Relaxed crystal structures

NaLiCO3 (P-6), relaxed in HSE06:
{"group": "P-6", "cell": {"a": 8.275, "c": 3.311}, "sites": [["Li", "3j", 0.2935, 0.0059, 0], ["Na", "3k", 0.6194, 0.9908, 0.5], ["C", "1b", 0, 0, 0.5], ["C", "1c", "1/3", "2/3", 0], ["C", "1e", "2/3", "1/3", 0], ["O", "3k", 0.1734, 0.047, 0.5], ["O", "3j", 0.5588, 0.1561, 0], ["O", "3j", 0.2433, 0.7554, 0]]}

NaLi5(CO3)3 (Pm), relaxed in HSE06:
{"group": "Pm", "cell": {"a": 8.018, "b": 3.144, "c": 8.071, "beta": 119.79}, "sites": [["Na", "1b", 0.615, 0.5, 0.99], ["Li", "1b", 0.0093, 0.5, 0.6453], ["Li", "1b", 0.3592, 0.5, 0.3796], ["Li", "1a", 0.3011, 0, 0.019], ["Li", "1a", 0.9814, 0, 0.2985], ["Li", "1a", 0.7148, 0, 0.7053], ["C", "1b", 0.0104, 0.5, 0.013], ["C", "1a", 0.326, 0, 0.6627], ["C", "1a", 0.6624, 0, 0.3496], ["O", "1b", 0.1937, 0.5, 0.0844], ["O", "1b", 0.9391, 0.5, 0.1239], ["O", "1b", 0.8996, 0.5, 0.8304], ["O", "1a", 0.5774, 0, 0.1678], ["O", "1a", 0.8471, 0, 0.4475], ["O", "1a", 0.5637, 0, 0.4344], ["O", "1a", 0.2262, 0, 0.7481], ["O", "1a", 0.2428, 0, 0.4803], ["O", "1a", 0.5093, 0, 0.7609]]}

NaLi5(CO3)3 (P1), relaxed in HSE06:
{"group": "P1", "cell": {"a": 3.197, "b": 7.905, "c": 8.072, "alpha": 118.68, "beta": 91.37, "gamma": 91.67}, "sites": [["Na", "1a", 0, 0, 0], ["Li", "1a", -0.0359, 0.2615, 0.6783], ["Li", "1a", 0.1196, 0.6104, 0.3778], ["Li", "1a", 0.5137, 0.9373, 0.3146], ["Li", "1a", 0.5367, 0.6155, 0.7121], ["Li", "1a", 0.5198, 0.342, 0.0274], ["C", "1a", 0.0133, 0.6238, 0.0214], ["C", "1a", 0.4182, 0.9673, 0.6751], ["C", "1a", 0.6107, 0.3055, 0.3545], ["O", "1a", 0.019, 0.5546, 0.8407], ["O", "1a", 0.0438, 0.5084, 0.0917], ["O", "1a", 0.3051, 0.8779, 0.501], ["O", "1a", 0.4818, 0.8773, 0.7682], ["O", "1a", 0.5203, 0.2165, 0.1769], ["O", "1a", 0.4609, 0.1546, 0.7614], ["O", "1a", 0.6939, 0.212, 0.4414], ["O", "1a", 0.6152, 0.4922, 0.4434], ["O", "1a", 0.9756, 0.8033, 0.1302]]}

Na3Y(CO3)3 (Ama2), relaxed in HSE06:
{"group": "Ama2", "cell": {"a": 9.847, "b": 10.901, "c": 7.101}, "sites": [["Y", "4b", 0.25, 0.229, 0], ["Na", "4b", 0.25, 0.7979, -0.001], ["Na", "4a", 0, 0, 0.9285], ["Na", "4b", 0.25, 0.0205, 0.6105], ["C", "8c", 0.0018, 0.2934, 0.172], ["C", "4b", 0.25, 0.0144, 0.2269], ["O", "8c", 0.0138, 0.1931, 0.083], ["O", "8c", 0.1094, 0.359, 0.1943], ["O", "8c", 0.8869, 0.3303, 0.2337], ["O", "4b", 0.25, 0.0128, 0.0435], ["O", "4b", 0.25, 0.1194, 0.3057], ["O", "4b", 0.25, 0.915, 0.3204]]}

NaY(CO3)2 (R3m), relaxed in HSE06:
{"group": "R3m", "cell": {"a": 4.92, "c": 16.427}, "sites": [["Y", "3a", 0, 0, 0], ["Na", "3a", 0, 0, 0.5023], ["C", "3a", 0, 0, 0.7232], ["C", "3a", 0, 0, 0.2374], ["O", "9b", 0.8506, 0.1494, 0.721], ["O", "9b", 0.8506, 0.1494, 0.2352]]}

NaLi3Mg(CO3)3 (Pm), relaxed in HSE06:
{"group": "Pm", "cell": {"a": 7.948, "b": 6.652, "c": 8.074, "beta": 119.31}, "sites": [["Na", "1a", 0.5857, 0, 0.9714], ["Na", "1b", 0.615, 0.5, 0.99], ["Mg", "1a", -0.0021, 0, 0.6295], ["Mg", "1b", 0.3583, 0.5, 0.3826], ["Li", "2c", 0.2851, 0.2464, 0.0056], ["Li", "2c", 0.9762, 0.2458, 0.2897], ["Li", "2c", 0.7098, 0.2635, 0.7005], ["C", "1a", -0.0135, 0, -0.02], ["C", "1b", 0.0024, 0.5, 0.0243], ["C", "2c", 0.3196, 0.2527, 0.6558], ["C", "2c", 0.6535, 0.2504, 0.3376], ["O", "1a", 0.1655, 0, 0.0349], ["O", "1b", 0.1888, 0.5, 0.0884], ["O", "1a", 0.9197, 0, 0.0945], ["O", "1b", 0.9439, 0.5, 0.1467], ["O", "1a", 0.8663, 0, 0.7956], ["O", "1b", 0.8853, 0.5, 0.8483], ["O", "2c", 0.561, 0.255, 0.1565], ["O", "2c", 0.8334, 0.2043, 0.4247], ["O", "2c", 0.5694, 0.2928, 0.433], ["O", "2c", 0.2221, 0.2023, 0.7379], ["O", "2c", 0.2349, 0.287, 0.4775], ["O", "2c", 0.5025, 0.2687, 0.7551]]}

NaLi4Mg(BO3)(CO3)2 (Pm), no spin, relaxed in HSE06:
{"group": "Pm", "cell": {"a": 8.002, "b": 6.388, "c": 8.033, "beta": 119.34}, "sites": [["Na", "1a", 0.6, 0, 0.98], ["Na", "1b", 0.6047, 0.5, 0.9849], ["Mg", "1a", 0.9664, 0, 0.649], ["Mg", "1b", 0.3028, 0.5, 0.3489], ["Li", "1b", -0.0454, 0.5, 0.6459], ["Li", "1a", 0.2202, 0, 0.311], ["Li", "2c", 0.2709, 0.2475, 0.0115], ["Li", "2c", 0.9316, 0.2526, 0.2746], ["Li", "2c", 0.681, 0.2586, 0.6993], ["B", "1a", 0.9715, 0, 0.996], ["B", "1b", -0.0214, 0.5, 0.0035], ["C", "2c", 0.2852, 0.2495, 0.649], ["C", "2c", 0.6258, 0.2538, 0.3403], ["O", "1a", 0.1622, 0, 0.0468], ["O", "1b", 0.1754, 0.5, 0.0671], ["O", "1a", 0.9236, 0, 0.1384], ["O", "1b", 0.9244, 0.5, 0.1412], ["O", "1a", 0.834, 0, 0.8029], ["O", "1b", 0.8485, 0.5, 0.8116], ["O", "2c", 0.5547, 0.2505, 0.1609], ["O", "2c", 0.8102, 0.2345, 0.4491], ["O", "2c", 0.5213, 0.2781, 0.4181], ["O", "2c", 0.1788, 0.2284, 0.7274], ["O", "2c", 0.2048, 0.263, 0.4653], ["O", "2c", 0.4649, 0.2582, 0.7503]]}

Na4La2(CO3)5 (Cmc21), relaxed in HSE06:
{"group": "Cmc2_1", "cell": {"a": 10.31, "b": 18.715, "c": 6.425}, "sites": [["Na", "4a", 0, 0.4735, 0.318], ["Na", "8b", 0.7843, 0.2615, 0.2962], ["Na", "4a", 0, 0.1825, -0.0105], ["La", "8b", 0.2658, 0.4186, -0.0034], ["C", "4a", 0, 0.2024, 0.5237], ["C", "8b", 0.2092, 0.4017, 0.5317], ["C", "4a", 0, -0.0056, 0.8248], ["C", "4a", 0, 0.6574, 0.4761], ["O", "4a", 0, 0.0708, 0.3883], ["O", "8b", 0.3912, 0.475, 0.2993], ["O", "4a", 0, 0.5882, 0.4861], ["O", "8b", 0.6084, 0.1902, 0.4712], ["O", "4a", 0, 0.231, 0.3472], ["O", "8b", 0.1735, 0.3885, 0.3467], ["O", "8b", 0.2188, 0.8589, 0.6337], ["O", "8b", 0.1082, 0.1871, 0.6164], ["O", "8b", 0.6697, 0.9601, 0.6215]]}

NaLi5(CO3)3 (C2), relaxed in HSE06:
{"group": "C2", "cell": {"a": 8.362, "b": 5.019, "c": 19.771, "beta": 114.32}, "sites": [["Na", "4c", 0.2408, 0.5516, 0.0485], ["C", "2a", 0, 0.0874, 0], ["O", "2a", 0, 0.3391, 0], ["O", "4c", 0.1432, 0.9628, 0.0389], ["Li", "4c", 0.2123, 0.512, 0.2141], ["Li", "4c", 0.8096, 0.5058, 0.1522], ["C", "4c", 0.0198, 0.9975, 0.1865], ["O", "4c", 0.0119, 0.745, 0.1793], ["O", "4c", 0.1674, 0.1204, 0.2059], ["O", "4c", 0.8789, 0.1313, 0.1729], ["Li", "4c", 0.2033, 0.6173, 0.3708], ["Li", "4c", 0.8131, 0.6176, 0.317], ["C", "4c", 0.007, 0.1309, 0.3438], ["O", "4c", 0.0085, 0.3834, 0.3455], ["O", "4c", 0.1515, 1.0005, 0.362], ["O", "4c", 0.8609, 1.0031, 0.3243], ["Li", "4c", 0.1954, 0.5128, 0.5267], ["C", "2b", 0, 1, 0.5], ["O", "2b", 0, 0.7472, 0.5], ["O", "4c", 0.1453, 0.1289, 0.5191]]}

NaLi5(CO3)3 (P1), relaxed in HSE06:
{"group": "P1", "cell": {"a": 6.382, "b": 7.955, "c": 8.014, "alpha": 119.64, "beta": 89.99, "gamma": 91.03}, "sites": [["Na", "1a", 0, 0, 0], ["Li", "1a", 0.4936, 0.9872, 0.0021], ["Li", "1a", 0.0236, 0.2482, 0.6564], ["Na", "1a", 0.5259, 0.2385, 0.6462], ["Li", "1a", 0.0531, 0.6128, 0.3815], ["Li", "1a", 0.5489, 0.622, 0.3872], ["Li", "1a", 0.2364, 0.9307, 0.3125], ["Li", "1a", 0.7491, 0.9332, 0.3123], ["Li", "1a", 0.273, 0.6118, 0.7129], ["Li", "1a", 0.7697, 0.6142, 0.7171], ["Li", "1a", 0.2806, 0.3429, 0.0295], ["Li", "1a", 0.7711, 0.3451, 0.0319], ["C", "1a", 0.0126, 0.6214, 0.0228], ["C", "1a", 0.5131, 0.6413, 0.0255], ["C", "1a", 0.2324, 0.9621, 0.6855], ["C", "1a", 0.7317, 0.9651, 0.6892], ["C", "1a", 0.2785, 0.2979, 0.3475], ["C", "1a", 0.7779, 0.3042, 0.3521], ["O", "1a", 0.016, 0.5495, 0.8396], ["O", "1a", 0.5163, 0.569, 0.8431], ["O", "1a", 0.033, 0.5101, 0.0959], ["O", "1a", 0.5322, 0.5299, 0.0988], ["O", "1a", 0.1709, 0.8691, 0.5103], ["O", "1a", 0.6667, 0.8833, 0.515], ["O", "1a", 0.2661, 0.8747, 0.7804], ["O", "1a", 0.7294, 0.8741, 0.7833], ["O", "1a", 0.2791, 0.2015, 0.1646], ["O", "1a", 0.7421, 0.2105, 0.172], ["O", "1a", 0.2564, 0.1468, 0.7685], ["O", "1a", 0.7951, 0.143, 0.7724], ["O", "1a", 0.2574, 0.2122, 0.4454], ["O", "1a", 0.7936, 0.2155, 0.4475], ["O", "1a", 0.2976, 0.484, 0.4339], ["O", "1a", 0.7972, 0.4906, 0.4387], ["O", "1a", 0.4906, 0.8239, 0.1349], ["O", "1a", 0.9883, 0.8027, 0.1338]]}

NaLi5(CO3)3 (P31), relaxed in HSE06:
{"group": "P3_1", "cell": {"a": 8.013, "c": 9.47}, "sites": [["Na", "3a", 0.6101, 0.9812, 0.1667], ["Li", "3a", 0.6288, 0.9909, 0.503], ["Li", "3a", 0.6224, 0.9874, 0.8254], ["Li", "3a", 0.3035, 0.0139, -0.0062], ["Li", "3a", 0.3005, 0.0135, 0.3358], ["Li", "3a", 0.3051, 0.0196, 0.6671], ["C", "3a", 0.0113, 0.0035, 0.1656], ["C", "3a", 0.3258, 0.6634, -0.0004], ["C", "3a", 0.6704, 0.3394, 0.0004], ["O", "3a", 0.9386, 0.1139, 0.1655], ["O", "3a", 0.9226, 0.1179, 0.4991], ["O", "3a", 0.9191, 0.0996, 0.8323], ["O", "3a", 0.583, 0.1561, 0.9848], ["O", "3a", 0.5752, 0.1481, 0.3501], ["O", "3a", 0.5825, 0.1453, 0.6663], ["O", "3a", 0.5092, 0.7619, 0.9823], ["O", "3a", 0.5195, 0.7631, 0.3495], ["O", "3a", 0.5219, 0.7745, 0.667]]}
